Relaxed structures: Sc4N2Se3

In Sc4N2Se3, one N atom in 6 was replaced by O, Ge or As. All runs used one cell of 27 atoms, in which the atoms and the lattice relaxed.

Sc4N2Se3 (C2/m), relaxed in HISS:
{"group": "C2/m", "cell": {"a": 12.505, "b": 3.678, "c": 9.55, "beta": 129.1}, "sites": [["N", "4i", 0.1447, 0.5, 0.3659], ["Sc", "4i", 0.0548, 0.5, 0.8406], ["Sc", "4i", 0.2359, 0, 0.36], ["Se", "2a", 0, 0, 0], ["Se", "4i", 0.17, 0, 0.7735]]}

O substituting for N in Sc4N2Se3 (C2/m), 1 in 6, relaxed in r2SCAN:
27
Lattice="-6.2737 -5.4991 -0.0303 6.2737 -5.4991 0.0303 0.2115 -5.4991 7.3971" pbc="T T T"
Se -0.002 -3.666 0.008
Sc -1.636 -9.165 1.136
Sc -1.636 -5.502 1.146
Sc 4.637 -7.329 1.176
Se 2.747 -9.165 1.659
Se -3.517 -7.336 1.685
Se 2.757 -5.495 1.716
Sc 0.779 -3.666 2.649
Sc 0.803 -10.993 2.656
N -0.394 -9.165 2.702
Sc 0.803 -7.337 2.656
N -0.404 -5.471 2.731
N 5.87 -7.361 2.761
Sc -0.61 -12.761 4.749
N 0.611 -11.005 4.69
O -5.627 -9.165 4.677
Sc -0.582 -9.165 4.732
N 0.611 -7.325 4.69
Sc -0.61 -5.57 4.749
Se -2.565 -10.987 5.654
Se 3.745 -9.165 5.681
Se -2.565 -7.344 5.654
Sc 1.858 -10.991 6.264
Sc -4.391 -9.165 6.3
Sc 1.858 -7.34 6.264
Se 0.21 -12.828 7.387
Se 0.21 -5.503 7.387

O substituting for N in Sc4N2Se3 (C2/m), 1 in 6, relaxed in PBEsol:
27
Lattice="-6.2082 -5.4402 -0.0028 6.2082 -5.4402 0.0028 0.1772 -5.4402 7.3361" pbc="T T T"
Se -0.004 -3.627 0.006
Sc -1.628 -9.067 1.109
Sc 4.578 -7.25 1.12
Sc -1.631 -5.444 1.117
Se 2.706 -9.067 1.634
Se -3.497 -7.259 1.675
Se 2.711 -5.435 1.678
Sc 0.784 -10.876 2.63
Sc 0.784 -7.258 2.63
Sc 0.763 -3.627 2.62
N -0.395 -9.067 2.675
N 5.804 -7.279 2.703
N -0.404 -5.415 2.7
Sc -0.623 -12.63 4.712
N 0.577 -10.888 4.657
O -5.598 -9.067 4.667
Sc -0.598 -9.067 4.698
N 0.577 -7.246 4.657
Sc -0.623 -5.504 4.712
Se -2.553 -10.869 5.636
Se 3.687 -9.067 5.633
Se -2.553 -7.265 5.636
Sc 1.816 -10.872 6.231
Sc 1.816 -7.262 6.231
Sc -4.371 -9.067 6.285
Se 0.177 -12.69 7.328
Se 0.177 -5.444 7.328

O substituting for N in Sc4N2Se3 (C2/m), 1 in 6, relaxed in HSE06:
27
Lattice="-6.2651 -5.4869 -0.0055 6.2651 -5.4869 0.0055 0.182 -5.4869 7.385" pbc="T T T"
Se -0.002 -3.658 0.007
Sc -1.636 -9.145 1.131
Sc 4.626 -7.313 1.145
Sc -1.639 -5.49 1.139
Se 2.735 -9.145 1.638
Se -3.522 -7.32 1.686
Se 2.743 -5.482 1.691
Sc 0.76 -3.658 2.647
Sc 0.785 -10.969 2.655
N -0.399 -9.145 2.695
Sc 0.785 -7.321 2.655
N 5.854 -7.344 2.729
N -0.411 -5.459 2.723
Sc -0.624 -12.729 4.736
N 0.588 -10.981 4.684
O -5.641 -9.145 4.694
Sc -0.593 -9.145 4.719
N 0.588 -7.308 4.684
Sc -0.624 -5.56 4.736
Se -2.581 -10.961 5.671
Se 3.723 -9.145 5.674
Se -2.581 -7.329 5.671
Sc 1.831 -10.967 6.257
Sc -4.413 -9.145 6.317
Sc 1.831 -7.323 6.257
Se 0.182 -12.799 7.374
Se 0.182 -5.491 7.374

Ge substituting for N in Sc4N2Se3 (C2/m), 1 in 6, spin-polarized, relaxed in r2SCAN:
27
Lattice="-6.37 -5.5223 -0.2661 6.37 -5.5223 0.2661 0.4932 -5.5223 7.701" pbc="T T T"
Sc -1.633 -5.583 1.202
Sc -1.635 -9.204 1.266
Sc 4.737 -7.303 1.468
Se -3.51 -7.372 1.68
Se 2.86 -5.514 1.946
Se 2.922 -9.204 2.117
Sc 0.78 -3.682 2.486
Sc 0.83 -11.061 2.694
Sc 0.83 -7.347 2.694
N -0.366 -9.204 2.791
N -0.384 -5.539 2.763
N 5.986 -7.347 3.029
Ge -5.024 -9.204 4.716
Sc -0.515 -12.763 4.819
N 0.739 -11.014 4.767
Sc -0.445 -9.204 4.85
N 0.739 -7.394 4.767
Sc -0.515 -5.645 4.819
Se 3.923 -9.204 5.954
Se -2.273 -11.075 6.098
Se -2.273 -7.333 6.098
Sc 2.025 -11.102 6.274
Sc 2.025 -7.306 6.274
Sc -3.859 -9.204 6.969
Se 0.493 -9.204 7.59
Se 0.472 -16.542 7.692
Se 0.472 -12.91 7.692

Ge substituting for N in Sc4N2Se3 (C2/m), 1 in 6, spin-polarized, relaxed in PBEsol:
27
Lattice="-6.2919 -5.4789 -0.2143 6.2919 -5.4789 0.2143 0.4309 -5.4789 7.5507" pbc="T T T"
Sc -1.654 -9.132 1.171
Sc -1.642 -5.547 1.16
Sc 4.65 -7.238 1.374
Se -3.553 -7.319 1.521
Se 2.739 -5.465 1.736
Se 2.9 -9.132 2.156
Sc 0.725 -3.653 2.426
Sc 0.792 -10.963 2.631
Sc 0.792 -7.3 2.631
N -0.394 -9.132 2.713
N -0.398 -5.504 2.718
N 5.894 -7.28 2.933
N 0.715 -10.917 4.698
Ge -4.938 -9.132 4.673
N 0.715 -7.346 4.698
Sc -0.524 -12.647 4.762
Sc -0.471 -9.132 4.765
Sc -0.524 -5.616 4.762
Se 3.9 -9.132 5.91
Se -2.29 -10.974 5.983
Se -2.29 -7.289 5.983
Sc 1.987 -10.991 6.23
Sc 1.987 -7.272 6.23
Sc -3.844 -9.132 6.941
Se 0.375 -9.132 7.437
Se 0.406 -12.822 7.509
Se 6.698 -10.921 7.723

Ge substituting for N in Sc4N2Se3 (C2/m), 1 in 6, spin-polarized, relaxed in HSE06:
27
Lattice="-6.3658 -5.5072 -0.2581 6.3658 -5.5072 0.2581 0.4832 -5.5072 7.7012" pbc="T T T"
Sc -1.631 -5.569 1.205
Sc -1.64 -9.179 1.269
Sc 4.734 -7.281 1.463
Se -3.523 -7.349 1.649
Se 2.843 -5.501 1.907
Se 2.922 -9.179 2.126
Sc 0.766 -3.671 2.493
Sc 0.817 -11.032 2.698
Sc 0.817 -7.326 2.698
N -0.372 -9.179 2.788
N -0.39 -5.524 2.763
N 5.976 -7.327 3.021
Ge -4.991 -9.179 4.725
Sc -0.515 -12.731 4.815
N 0.725 -10.984 4.767
Sc -0.45 -9.179 4.845
N 0.725 -7.373 4.767
Sc -0.515 -5.626 4.815
Se 3.911 -9.179 5.962
Se -2.267 -11.047 6.123
Se -2.267 -7.311 6.123
Sc 2.012 -11.081 6.264
Sc 2.012 -7.276 6.264
Sc -3.856 -9.179 6.998
Se 0.482 -9.179 7.588
Se 0.461 -16.491 7.69
Se 0.461 -12.881 7.69

Ge substituting for N in Sc4N2Se3 (C2/m), 1 in 6, spin-polarized, relaxed in HISS:
27
Lattice="-6.3614 -5.5033 -0.2645 6.3614 -5.5033 0.2645 0.4904 -5.5033 7.7065" pbc="T T T"
Se -0.016 -10.979 0.001
Se -0.016 -7.365 0.001
Sc -1.625 -5.565 1.208
Sc -1.633 -9.172 1.286
Sc 4.736 -7.276 1.473
Se -3.506 -7.344 1.669
Se 2.855 -5.497 1.933
Se 2.919 -9.172 2.106
Sc 0.77 -3.669 2.498
Sc 0.822 -11.025 2.705
Sc 0.822 -7.32 2.705
N -0.362 -9.172 2.792
N -0.386 -5.518 2.76
N 5.976 -7.323 3.025
Ge -5.003 -9.172 4.722
Sc -0.514 -12.723 4.809
N 0.722 -10.978 4.769
Sc -0.448 -9.172 4.847
N 0.722 -7.367 4.769
Sc -0.514 -5.621 4.809
Se 3.902 -9.172 5.945
Se -2.258 -11.043 6.135
Se -2.258 -7.302 6.135
Sc 2.012 -11.078 6.253
Sc 2.012 -7.266 6.253
Sc -3.857 -9.172 6.981
Se 0.501 -9.172 7.596

As substituting for N in Sc4N2Se3 (C2/m), 1 in 6, relaxed in r2SCAN:
27
Lattice="-6.3288 -5.5389 -0.2033 6.3288 -5.5389 0.2033 0.4189 -5.5389 7.6693" pbc="T T T"
Se -0.023 -7.395 0.014
Se 6.305 -5.529 0.218
Sc -1.64 -9.232 1.249
Sc -1.651 -5.595 1.21
Sc 4.678 -7.329 1.413
Se -3.545 -7.392 1.557
Se 2.784 -5.532 1.76
Se 2.872 -9.231 2.042
Sc 0.761 -3.693 2.463
Sc 0.807 -11.097 2.717
Sc 0.807 -7.366 2.717
N -0.39 -9.232 2.798
N -0.412 -5.559 2.78
N 5.917 -7.365 2.983
As -5.032 -9.231 4.655
N 0.724 -11.057 4.792
N 0.724 -7.406 4.792
Sc -0.512 -12.822 4.853
Sc -0.474 -9.232 4.854
Sc -0.512 -5.641 4.853
Se 3.87 -9.232 5.926
Se -2.333 -11.101 6.056
Se -2.333 -7.362 6.056
Sc 1.995 -11.096 6.339
Sc 1.995 -7.367 6.339
Sc -3.975 -9.232 6.904
Se 0.369 -9.232 7.564

As substituting for N in Sc4N2Se3 (C2/m), 1 in 6, relaxed in PBEsol:
27
Lattice="-6.2576 -5.4837 -0.1818 6.2576 -5.4837 0.1818 0.3913 -5.4837 7.5686" pbc="T T T"
Sc -1.646 -9.139 1.184
Sc -1.654 -5.541 1.181
Sc 4.604 -7.255 1.363
Se -3.554 -7.321 1.473
Se 2.703 -5.474 1.654
Se 2.843 -9.139 2.073
Sc 0.721 -3.656 2.419
Sc 0.781 -10.979 2.668
N -0.403 -9.139 2.741
Sc 0.781 -7.3 2.668
N -0.415 -5.503 2.746
N 5.842 -7.292 2.928
As -4.921 -9.139 4.604
N 0.706 -10.941 4.736
N 0.706 -7.338 4.736
Sc -0.502 -12.692 4.808
Sc -0.488 -9.139 4.793
Sc -0.502 -5.587 4.808
Se 3.858 -9.139 5.903
Se -2.311 -10.986 6.001
Se -2.311 -7.293 6.001
Sc 1.971 -10.979 6.292
Sc 1.971 -7.3 6.292
Sc -3.945 -9.139 6.876
Se 0.313 -9.139 7.454
Se 0.361 -12.808 7.564
Se 6.619 -10.955 7.745

As substituting for N in Sc4N2Se3 (C2/m), 1 in 6, relaxed in HSE06:
27
Lattice="-6.3221 -5.5278 -0.187 6.3221 -5.5278 0.187 0.3991 -5.5278 7.659" pbc="T T T"
Se -0.023 -11.04 0.011
Se -0.023 -7.386 0.011
Sc -1.649 -9.213 1.245
Sc -1.654 -5.589 1.211
Sc 4.668 -7.31 1.398
Se -3.564 -7.377 1.518
Se 2.758 -5.521 1.705
Se 2.87 -9.213 2.043
Sc 0.741 -3.685 2.464
Sc 0.788 -11.074 2.717
Sc 0.788 -7.352 2.717
N -0.401 -9.213 2.789
N -0.421 -5.551 2.777
N 5.902 -7.348 2.964
As -5.01 -9.213 4.662
Sc -0.513 -12.798 4.845
N 0.708 -11.034 4.788
Sc -0.483 -9.213 4.844
N 0.708 -7.392 4.788
Sc -0.513 -5.629 4.845
Se 3.858 -9.213 5.93
Se -2.334 -11.079 6.079
Se -2.334 -7.347 6.079
Sc 1.979 -11.077 6.33
Sc 1.979 -7.349 6.33
Sc -3.981 -9.213 6.925
Se 0.343 -9.213 7.554

As substituting for N in Sc4N2Se3 (C2/m), 1 in 6, relaxed in HISS:
27
Lattice="-6.3188 -5.5235 -0.1873 6.3188 -5.5235 0.1873 0.3993 -5.5235 7.6551" pbc="T T T"
Se -0.019 -11.032 0.018
Se -0.019 -7.38 0.018
Sc -1.647 -5.583 1.213
Sc -1.644 -9.206 1.258
Sc 4.672 -7.305 1.4
Se -3.55 -7.371 1.532
Se 2.768 -5.518 1.719
Se 2.87 -9.206 2.026
Sc 0.75 -3.682 2.466
Sc 0.791 -11.067 2.722
Sc 0.791 -7.345 2.722
N -0.394 -9.206 2.789
N -0.416 -5.545 2.771
N 5.903 -7.343 2.959
As -5.024 -9.206 4.663
Sc -0.52 -12.789 4.836
N 0.699 -11.027 4.786
Sc -0.485 -9.206 4.84
N 0.699 -7.385 4.786
Sc -0.52 -5.622 4.836
Se 3.841 -9.206 5.905
Se -2.334 -11.072 6.079
Se -2.334 -7.34 6.079
Sc 1.973 -11.072 6.314
Sc 1.973 -7.34 6.314
Sc -3.984 -9.206 6.913
Se 0.352 -9.206 7.553
